Relaxed crystal structures

WO(SeO3)2 (P1), relaxed in r2SCAN+rVV10:
{"group": "P1", "cell": {"a": 5.17, "b": 7.734, "c": 3.91, "alpha": 105.51, "beta": 91, "gamma": 110.8}, "sites": [["W", "1a", 0.01, 0.003, 0.05], ["O", "1a", 0.0131, 0.0066, 0.4996], ["O", "1a", 0.3496, 0.2187, 0.0997], ["O", "1a", 0.6722, 0.7871, 0.8694], ["O", "1a", 0.8124, 0.1691, 0.0603], ["O", "1a", 0.2084, 0.8352, 0.9191], ["Se", "1a", 0.6781, 0.3257, 0.3686], ["Se", "1a", 0.3417, 0.6829, 0.6047], ["O", "1a", 0.7991, 0.5245, 0.2607], ["O", "1a", 0.2232, 0.4825, 0.7076]]}

MoO(SeO3)2 (P1), relaxed in r2SCAN+rVV10:
{"group": "P1", "cell": {"a": 5.15, "b": 7.669, "c": 4, "alpha": 105.56, "beta": 91.07, "gamma": 110.89}, "sites": [["Mo", "1a", 0.01, 0.003, 0.05], ["O", "1a", 0.0144, 0.0082, 0.4796], ["O", "1a", 0.3477, 0.2214, 0.0828], ["O", "1a", 0.6764, 0.7841, 0.8518], ["O", "1a", 0.8093, 0.1667, 0.0434], ["O", "1a", 0.2132, 0.8372, 0.9091], ["Se", "1a", 0.6768, 0.3257, 0.3471], ["Se", "1a", 0.3438, 0.6861, 0.5943], ["O", "1a", 0.8028, 0.5274, 0.2459], ["O", "1a", 0.221, 0.4806, 0.6838]]}

MoO(SeO3)2 (C2), relaxed in r2SCAN+rVV10:
{"group": "C2", "cell": {"a": 6.195, "b": 5.577, "c": 8.609, "beta": 90.61}, "sites": [["Mo", "2a", 0, 0, 0], ["Se", "4c", 0.1623, 0.7599, 0.6492], ["O", "2b", 0, 0.9055, 0.5], ["O", "4c", 0.0104, 0.8875, 0.2054], ["O", "4c", 0.1381, 0.4444, 0.3507], ["O", "4c", 0.219, 0.1889, 0.0043]]}

MoO(SeO3)2 (P1), relaxed in r2SCAN+rVV10:
{"group": "P1", "cell": {"a": 5.351, "b": 7.575, "c": 3.881, "alpha": 77.81, "beta": 89.04, "gamma": 112.66}, "sites": [["Mo", "1a", 0.958, 0.976, 0.061], ["O", "1a", -0.0017, 0.0064, 0.4933], ["O", "1a", 0.3591, 0.2354, 0.8725], ["O", "1a", 0.6618, 0.7772, 0.1123], ["O", "1a", 0.8037, 0.1701, 0.8995], ["O", "1a", 0.1888, 0.8341, 0.0428], ["Se", "1a", 0.6316, 0.2865, 0.0895], ["Se", "1a", 0.1854, 0.6237, 0.9032], ["O", "1a", 0.8219, 0.5265, 0.8123], ["O", "1a", 0.1552, 0.4658, 0.2702]]}

MoO(SeO3)2 (P1), relaxed in r2SCAN:
{"group": "P1", "cell": {"a": 5.405, "b": 7.732, "c": 3.924, "alpha": 79.1, "beta": 89.99, "gamma": 112.54}, "sites": [["Mo", "1a", 0.958, 0.976, 0.061], ["O", "1a", -0.005, 0.0039, 0.491], ["O", "1a", 0.3608, 0.2196, 0.8894], ["O", "1a", 0.6595, 0.7909, 0.0872], ["O", "1a", 0.8192, 0.1751, 0.9027], ["O", "1a", 0.1719, 0.8265, 0.0486], ["Se", "1a", 0.6371, 0.2794, 0.0977], ["Se", "1a", 0.1718, 0.6193, 0.9137], ["O", "1a", 0.8075, 0.5138, 0.8356], ["O", "1a", 0.1645, 0.4753, 0.273]]}

WO(SeO3)2 (P1), relaxed in r2SCAN+rVV10:
{"group": "P1", "cell": {"a": 5.362, "b": 7.647, "c": 3.802, "alpha": 78.17, "beta": 89.92, "gamma": 113.26}, "sites": [["W", "1a", 0.958, 0.976, 0.061], ["O", "1a", 0.0007, 0.0071, 0.5196], ["O", "1a", 0.3578, 0.2298, 0.9019], ["O", "1a", 0.6527, 0.7782, 0.1206], ["O", "1a", 0.803, 0.1691, 0.9269], ["O", "1a", 0.179, 0.8278, 0.0871], ["Se", "1a", 0.6357, 0.2857, 0.1214], ["Se", "1a", 0.1869, 0.6237, 0.9342], ["O", "1a", 0.8192, 0.5209, 0.838], ["O", "1a", 0.1577, 0.4642, 0.3012]]}

Ti(SeO3)(SeO4) (P3), relaxed in r2SCAN+rVV10:
{"group": "P3", "cell": {"a": 4.949, "c": 6.722}, "sites": [["Ti", "1a", 0, 0, 0], ["Se", "1b", "1/3", "2/3", 0.2721], ["O", "1b", "1/3", "2/3", 0.5109], ["O", "3d", 0.2946, 0.3358, 0.185], ["Se", "1c", "2/3", "1/3", 0.73], ["O", "3d", 0.7088, 0.6572, 0.8467]]}
